Relaxed crystal structures

Sr3Hf2Ta2N8 (C2/m), relaxed in r2SCAN:
{"group": "C2/m", "cell": {"a": 11.208, "b": 6.428, "c": 7.042, "beta": 122.21}, "sites": [["Sr", "2b", 0, 0.5, 0], ["Sr", "4e", 0.25, 0.25, 0], ["Ta", "2c", 0, 0, 0.5], ["Ta", "2d", 0, 0.5, 0.5], ["Hf", "4f", 0.25, 0.25, 0.5], ["N", "4i", 0.2788, 0, 0.3142], ["N", "8j", 0.0155, 0.251, 0.3137], ["N", "4i", 0.7729, 0, 0.3051]]}

Ca4Hf3Ta2N10 (C2/m), relaxed in r2SCAN:
{"group": "C2/m", "cell": {"a": 5.545, "b": 16.041, "c": 5.917, "beta": 108.27}, "sites": [["Ca", "4g", 0, 0.095, 0], ["Ca", "4g", 0, 0.3076, 0], ["Hf", "2c", 0, 0, 0.5], ["Hf", "4h", 0, 0.1989, 0.5], ["Ta", "4h", 0, 0.4018, 0.5], ["N", "4i", 0.2702, 0, 0.3054], ["N", "8j", 0.2676, 0.1953, 0.2859], ["N", "8j", 0.2601, 0.3969, 0.3018]]}

NaSr3Hf2Ta3N10 (C2), relaxed in r2SCAN:
{"group": "C2", "cell": {"a": 5.545, "b": 15.947, "c": 6.244, "beta": 107.47}, "sites": [["Na", "2a", 0, 0.0961, 0], ["Sr", "2a", 0, 0.9146, 0], ["Sr", "2a", 0, 0.3067, 0], ["Sr", "2a", 0, 0.6802, 0], ["Ta", "2b", 0, 0.0021, 0.5], ["Hf", "2b", 0, 0.199, 0.5], ["Hf", "2b", 0, 0.8009, 0.5], ["Ta", "2b", 0, 0.4021, 0.5], ["Ta", "2b", 0, 0.5993, 0.5], ["N", "4c", 0.2679, -0.0008, 0.3222], ["N", "4c", 0.2758, 0.1952, 0.3035], ["N", "4c", 0.2737, 0.8036, 0.3009], ["N", "4c", 0.2674, 0.401, 0.3146], ["N", "4c", 0.2692, 0.597, 0.3202]]}

NaSr3Hf2Ta3N10 (P1), relaxed in r2SCAN:
{"group": "P1", "cell": {"a": 5.578, "b": 8.469, "c": 6.252, "alpha": 95.92, "beta": 107.57, "gamma": 70.4}, "sites": [["Na", "1a", 0.9095, 0.1927, 0.0099], ["Sr", "1a", 0.0771, 0.8301, 0.0101], ["Sr", "1a", 0.6898, 0.6115, -0.0057], ["Sr", "1a", 0.3201, 0.3617, -0.0027], ["Ta", "1a", 0.0337, 0.0032, 0.5291], ["Hf", "1a", 0.8092, 0.3981, 0.4962], ["Hf", "1a", 0.2077, 0.5986, 0.4991], ["Ta", "1a", 0.6191, 0.8027, 0.4919], ["Ta", "1a", 0.4247, 0.1963, 0.495], ["N", "1a", 0.2696, 0.9984, 0.329], ["N", "1a", 0.7337, 0.9979, 0.679], ["N", "1a", 0.0812, 0.3896, 0.305], ["N", "1a", 0.5287, 0.3905, 0.6961], ["N", "1a", 0.4683, 0.6072, 0.3016], ["N", "1a", 0.9201, 0.6077, 0.6976], ["N", "1a", 0.8615, 0.7958, 0.3131], ["N", "1a", 0.3201, 0.8031, 0.694], ["N", "1a", 0.6695, 0.1959, 0.3207], ["N", "1a", 0.1287, 0.1949, 0.6895]]}

Rb2Hf5TaN9 (Cm), relaxed in r2SCAN:
{"group": "Cm", "cell": {"a": 5.6, "b": 9.695, "c": 9.475, "beta": 89.91}, "sites": [["Rb", "4b", 0, 0.3328, 0], ["Ta", "2a", 0.67, 0, 0.3468], ["Hf", "4b", 0.6687, 0.3336, 0.356], ["Hf", "2a", 0.3345, 0, 0.6549], ["Hf", "4b", 0.3353, 0.3343, 0.6549], ["N", "2a", 0.3523, 0, 0.2561], ["N", "4b", 0.3282, 0.3393, 0.2561], ["N", "2a", 0, 0, 0.4978], ["N", "4b", 0.0033, 0.3344, 0.4977], ["N", "2a", 0.6655, 0, 0.7512], ["N", "4b", 0.6694, 0.332, 0.7506]]}

Rb2Hf5TaN9 (Cm), relaxed in r2SCAN:
{"group": "Cm", "cell": {"a": 16.728, "b": 3.241, "c": 9.541, "beta": 88.1}, "sites": [["Rb", "2a", 0.345, 0, 0], ["Rb", "2a", 0.6229, 0, -0.0071], ["Hf", "2a", 0.2102, 0, 0.3482], ["Ta", "2a", 0.5405, 0, 0.3487], ["Hf", "2a", 0.8751, 0, 0.3519], ["Hf", "2a", 0.0916, 0, 0.6471], ["Hf", "2a", 0.4257, 0, 0.6504], ["Hf", "2a", 0.7577, 0, 0.6516], ["N", "2a", 0.0933, 0, 0.2579], ["N", "2a", 0.4385, 0, 0.256], ["N", "2a", 0.7672, 0, 0.2465], ["N", "2a", -0.0143, 0, 0.4936], ["N", "2a", 0.317, 0, 0.4933], ["N", "2a", 0.6497, 0, 0.4931], ["N", "2a", 0.201, 0, 0.7488], ["N", "2a", 0.5351, 0, 0.7421], ["N", "2a", 0.868, 0, 0.7438]]}

RbHf4Ta2N9 (C2/m), relaxed in r2SCAN:
{"group": "C2/m", "cell": {"a": 5.554, "b": 9.622, "c": 9.709, "beta": 89.88}, "sites": [["Rb", "2a", 0, 0, 0], ["Ta", "4i", 0.6653, 0, 0.3475], ["Hf", "8j", 0.6675, 0.3333, 0.3542], ["N", "4i", 0.3453, 0, 0.2625], ["N", "8j", 0.3279, 0.341, 0.263], ["N", "2c", 0, 0, 0.5], ["N", "4h", 0, 0.3355, 0.5]]}

KHf4Nb2N9 (C2/m), relaxed in r2SCAN:
{"group": "C2/m", "cell": {"a": 5.559, "b": 9.636, "c": 9.364, "beta": 90.6}, "sites": [["K", "2a", 0, 0, 0], ["Nb", "4i", 0.664, 0, 0.3367], ["Hf", "8j", 0.6661, 0.3333, 0.3513], ["N", "4i", 0.3396, 0, 0.2542], ["N", "8j", 0.3246, 0.341, 0.2534], ["N", "2c", 0, 0, 0.5], ["N", "4h", 0, 0.3315, 0.5]]}

KHf4Nb2N9 (C2/m), relaxed in revTPSS:
{"group": "C2/m", "cell": {"a": 5.553, "b": 9.622, "c": 9.394, "beta": 90.33}, "sites": [["K", "2a", 0, 0, 0], ["Nb", "4i", 0.6648, 0, 0.3391], ["Hf", "8j", 0.6667, 0.3333, 0.3522], ["N", "4i", 0.3413, 0, 0.2532], ["N", "8j", 0.326, 0.3408, 0.2529], ["N", "2c", 0, 0, 0.5], ["N", "4h", 0, 0.3323, 0.5]]}

KHf4Nb2N9 (C2), relaxed in revTPSS:
{"group": "C2", "cell": {"a": 5.555, "b": 9.619, "c": 9.392, "beta": 89.89}, "sites": [["K", "2a", 0, 0.328, 0], ["Nb", "4c", 0.6693, -0.0017, 0.3389], ["Hf", "4c", 0.6681, 0.3314, 0.3522], ["Hf", "4c", 0.6692, 0.6636, 0.3522], ["N", "4c", 0.3489, -0.0033, 0.2532], ["N", "4c", 0.3266, 0.3375, 0.2528], ["N", "4c", 0.3302, 0.6594, 0.2527], ["N", "2b", 0, -0.0022, 0.5], ["N", "2b", 0, 0.33, 0.5], ["N", "2b", 0, 0.6654, 0.5]]}

KHf4Nb2N9 (C2), relaxed in r2SCAN:
{"group": "C2", "cell": {"a": 5.559, "b": 9.636, "c": 9.362, "beta": 89.83}, "sites": [["K", "2a", 0, 0.328, 0], ["Nb", "4c", 0.6707, 0.0001, 0.3365], ["Hf", "4c", 0.6692, 0.3331, 0.3514], ["Hf", "4c", 0.6703, 0.6653, 0.3513], ["N", "4c", 0.3502, -0.0017, 0.254], ["N", "4c", 0.3272, 0.3393, 0.2534], ["N", "4c", 0.3312, 0.6613, 0.2534], ["N", "2b", 0, -0.0005, 0.5], ["N", "2b", 0, 0.3308, 0.5], ["N", "2b", 0, 0.6681, 0.5]]}

KHf4Nb2N9 (P2/m), relaxed in r2SCAN:
{"group": "P2/m", "cell": {"a": 7.699, "b": 3.182, "c": 9.241, "beta": 99.44}, "sites": [["K", "1a", 0, 0, 0], ["Hf", "2m", 0.3068, 0, 0.3825], ["Hf", "2n", 0.3551, 0.5, 0.7167], ["Nb", "1d", 0.5, 0, 0], ["Nb", "1f", 0, 0.5, 0.5], ["N", "1h", 0.5, 0.5, 0.5], ["N", "2m", 0.1779, 0, 0.5921], ["N", "2m", 0.4678, 0, 0.2211], ["N", "2n", 0.1346, 0.5, 0.3284], ["N", "2n", 0.3248, 0.5, 0.9323]]}

KHf4Nb2N9 (Cmcm), relaxed in r2SCAN:
{"group": "Cmcm", "cell": {"a": 9.636, "b": 5.558, "c": 18.741}, "sites": [["K", "4c", 0, 0.0094, 0.25], ["Nb", "8f", 0, 0.6672, 0.0816], ["Hf", "16h", 0.3333, 0.669, 0.0743], ["N", "8f", 0, 0.3441, 0.1229], ["N", "16h", 0.341, 0.3291, 0.1232], ["N", "4a", 0, 0, 0], ["N", "8e", 0.3315, 0, 0]]}
